Relaxed surfaces of RbSi2Al6F27 (R32)

Miller indices refer to the conventional cell with roughly a = 4.9 Å, c = 61.0 Å. A slab's termination, or an adsorbate's site, needn't be the most stable one. Unless it was free, the lattice is the bulk crystal's, which may come from another functional.

A (11-20) slab (30 Al, 135 F, 5 Rb and 10 Si atoms), relaxed in r2SCAN with the first 63 atoms held:
180
Lattice="8.4535 0 0 2.8178 20.2363 0 0 0 28.1016" pbc="T T F"
F 1.476 3.909 11.863
F 4.226 8.036 11.891
F 7.045 12.201 11.891
F 9.795 16.328 11.863
F 3.827 3.909 12.439
F 7.444 16.328 12.439
F 1.751 8.036 12.482
F 6.703 8.036 12.483
F 4.568 12.201 12.483
F 9.52 12.201 12.482
F 7.377 3.909 12.555
F 3.894 16.328 12.555
F 2.532 1.945 12.831
F 8.74 18.292 12.831
F 5.28 5.952 12.895
F 8.808 5.952 12.893
F 3.157 10.118 12.903
F 8.114 10.118 12.903
F 2.463 14.285 12.893
F 5.992 14.285 12.895
F 6.011 1.945 12.985
F 5.26 18.292 12.985
F 8.364 1.945 13.481
F 2.819 5.952 13.509
F 5.636 10.118 13.49
F 8.452 14.285 13.509
F 2.907 18.292 13.481
Rb 4.227 0 13.912
Si 7.045 2.779 13.912
Al 4.227 4.906 13.912
Al 1.409 6.995 13.912
Al 7.045 9.077 13.912
Al 4.227 11.159 13.912
Al 9.862 13.241 13.912
Al 7.045 15.33 13.912
Si 4.227 17.457 13.912
F 5.703 3.909 14.303
F 8.453 8.036 14.331
F 2.818 12.201 14.331
F 5.569 16.328 14.303
F 8.054 3.909 14.879
F 2.476 8.036 14.924
F 5.978 8.036 14.923
F 5.294 12.201 14.923
F 8.795 12.201 14.924
F 3.217 16.328 14.879
F 3.15 3.909 14.995
F 8.121 16.328 14.995
F 6.758 1.945 15.271
F 1.053 5.952 15.335
F 4.582 5.952 15.333
F 3.888 10.118 15.343
F 7.384 10.118 15.343
F 6.69 14.285 15.333
F 10.218 14.285 15.335
F 4.513 18.292 15.271
F 1.784 1.945 15.425
F 9.487 18.292 15.425
F 4.138 1.945 15.921
F 7.046 5.952 15.95
F 1.409 10.118 15.931
F 4.226 14.285 15.95
F 7.134 18.292 15.921
F 2.158 13.358 7.6
F 4.782 4.758 7.665
F 9.031 6.71 7.681
F 7.835 9.393 7.701
F 3.361 10.658 7.798
F 7.501 16.462 7.815
F 3.359 16.676 7.788
F 5.266 18.126 7.847
F 7.563 3.283 7.859
F 5.82 14.417 8.148
Rb 7.866 19.085 8.171
F 5.568 2.01 8.321
F 2.784 6.04 8.669
F 5.641 10.144 8.704
F 8.464 14.164 8.654
Al 7.068 15.24 8.905
Si 4.298 17.324 8.863
Si 6.717 2.835 9.095
Al 4.086 4.966 9.132
Al 1.301 7.022 9.12
Al 7.06 9.141 9.126
Al 4.19 11.144 9.135
Al 9.923 13.231 9.083
F 5.514 16.532 9.596
F 3.813 18.64 9.62
F 8.42 8.057 9.739
F 2.854 12.215 9.722
F 5.652 3.87 9.804
F 7.196 1.608 9.979
F 5.971 7.992 9.963
F 2.44 8.087 9.984
F 8.836 12.12 9.977
F 5.308 12.239 9.987
F 7.966 3.822 10.109
F 3.069 3.902 10.065
F 3.238 16.434 10.112
F 8.136 16.324 10.186
F 1.011 5.863 10.412
F 4.585 6.016 10.422
F 10.251 14.364 10.393
F 1.749 1.949 10.526
F 3.905 10.061 10.503
F 7.366 10.175 10.503
F 6.723 14.33 10.498
F 9.484 18.304 10.511
F 4.121 1.972 11.007
F 7.142 18.329 11.02
F 7.033 5.956 11.081
F 9.856 10.114 11.077
F 4.224 14.299 11.08
Al 5.647 13.276 11.432
Si 2.792 2.755 11.468
Al 8.427 4.879 11.481
Al 5.65 7.018 11.478
Al 2.8 9.079 11.478
Al 8.463 11.184 11.476
Al 2.824 15.354 11.464
Si 8.443 17.443 11.455
Rb 2.911 20.19 11.643
Si 2.82 2.77 16.344
Al 5.631 6.981 16.339
Al 8.447 11.146 16.345
Al 5.657 13.239 16.325
Al 2.807 15.332 16.324
Al 8.448 4.874 16.384
Al 2.834 9.082 16.353
Si 8.461 17.488 16.352
Rb 8.279 0.211 16.709
F 1.521 3.919 16.738
F 4.235 8.051 16.739
F 7.057 12.197 16.745
F 9.824 16.329 16.738
F 3.885 3.887 17.234
F 6.721 8.001 17.315
F 4.565 12.247 17.311
F 9.55 12.151 17.34
F 7.44 16.342 17.256
F 7.464 3.823 17.386
F 1.775 8.098 17.396
F 3.958 16.389 17.374
F 2.535 1.97 17.733
F 8.756 18.257 17.735
F 8.815 5.933 17.815
F 5.238 6.063 17.833
F 6.032 14.172 17.843
F 3.18 10.07 17.861
F 8.111 10.19 17.864
F 2.518 14.383 17.862
F 5.649 10.129 18.087
F 8.511 14.267 18.116
F 6.1 2.028 18.226
F 2.829 5.995 18.226
F 3.002 18.27 18.327
Al 7.141 15.301 18.64
Al 4.167 4.883 18.652
Al 1.397 7.01 18.745
Al 6.999 9.05 18.686
Al 4.298 11.187 18.682
Al 9.892 13.217 18.696
F 8.398 1.978 18.846
Si 4.239 17.337 18.768
F 5.283 18.535 18.803
F 5.593 16.252 18.982
Si 7.125 2.955 19.131
F 8.437 8.066 19.117
F 2.864 12.209 19.095
F 5.687 4.145 19.185
F 7.99 4.172 19.734
F 3.325 4.172 19.909
Rb 3.939 1.451 20.094
F 6.2 8.731 20.088
F 5.073 11.535 20.09
F 7.736 15.64 20.127
F 3.594 16.759 20.079
F 2.05 7.202 20.244
F 9.184 12.994 20.16
F 6.608 2.322 20.542

A (01-12) slab (18 Al, 81 F, 3 Rb and 6 Si atoms), relaxed in r2SCAN with the first 39 atoms held:
108
Lattice="4.8806 0 0 0 20.4315 0 0 0 28.285" pbc="T T F"
F 0.419 10.724 11.962
F 2.831 2.326 12.148
F 0.967 14.866 12.136
F 3.451 6.451 12.445
Al 2.44 13.823 12.394
Al 0 5.374 12.64
F 3.861 12.739 12.602
F 4.449 16.769 12.714
F 1.423 4.291 12.849
F 2.018 8.467 13.071
Rb 2.44 18.683 13.071
F 1.423 12.643 13.293
F 4.449 0.165 13.428
F 3.861 4.195 13.54
Al 0 11.56 13.502
Al 2.44 3.111 13.748
F 3.451 10.482 13.697
F 0.967 2.067 14.006
F 2.831 14.608 13.994
F 0.419 6.21 14.18
F 1.011 10.382 14.415
Al 2.44 9.303 14.61
F 1.513 16.51 14.57
F 3.523 1.974 14.676
Si 0 0.81 14.85
F 3.871 8.226 14.802
F 4.478 12.399 15.042
F 1.359 20.375 15.018
F 2.037 3.952 15.286
F 3.799 16.407 15.31
F 1.431 8.125 15.526
Si 2.44 15.541 15.479
Al 0 7.048 15.718
F 1.083 14.377 15.652
F 3.954 20.272 15.758
F 3.452 5.969 15.913
F 2.859 10.141 16.149
F 0.391 1.743 16.335
F 3.407 14.283 16.323
F 4.145 14.335 6.8
F 2.026 6.512 7.272
F 1.016 15.969 7.842
F 0.373 2.742 8.132
Al 0.216 14.513 8.137
F 1.502 13.277 8.297
F 3.949 4.877 8.588
Al 2.546 5.833 8.645
F 4.486 9.06 8.91
F 3.892 13.159 8.949
Rb 0.262 19.1 8.913
F 2.056 0.746 9.196
F 1.437 4.763 9.38
F 1.162 11.079 9.44
Al 2.476 12.243 9.397
Al 0.026 3.568 9.536
F 3.316 2.707 9.852
F 0.239 15.027 9.923
F 2.886 6.864 9.966
F 3.533 11.055 10.156
Al 0.032 9.847 10.331
F 3.892 17.05 10.358
Si 2.456 1.399 10.642
F 1.057 2.484 10.592
F 1.489 8.838 10.641
F 3.851 0.564 10.762
F 2.015 13.053 10.855
F 1.297 16.971 11.008
F 4.499 4.535 11.062
Si 4.838 16.088 11.285
F 3.901 8.733 11.39
F 1.591 0.337 11.522
F 3.461 14.991 11.53
Al 2.468 7.678 11.552
F 1.04 6.55 11.716
Al 0.015 13.189 16.531
F 1.032 5.877 16.645
F 1.468 12.156 16.602
Al 2.46 4.761 16.812
F 2.037 16.167 16.94
F 3.889 3.703 16.971
F 4.426 7.923 17.277
F 3.875 12.085 17.476
F 1.46 3.613 17.723
Al 2.396 11.025 17.662
F 0.941 9.996 17.754
Rb 4.598 17.687 17.766
F 3.347 1.356 18.023
Al 0.025 2.562 17.957
F 0.566 13.935 18.123
F 1.85 19.496 18.264
F 2.894 5.563 18.399
F 1.108 1.246 18.629
F 3.358 9.885 18.628
F 1.407 7.652 18.844
Al 4.877 8.887 18.824
Si 2.546 0.3 19.02
F 1.833 12.14 19.014
F 3.924 19.895 19.266
F 4.416 3.166 19.43
F 3.033 14.125 19.388
Si 1.483 13.861 19.555
Al 2.498 6.643 19.677
F 3.903 7.598 19.758
F 1.075 15.399 19.815
F 0.54 9.602 20.227
F 2.269 0.589 20.535
F 0.835 13.236 20.83
F 1.925 5.971 21.031
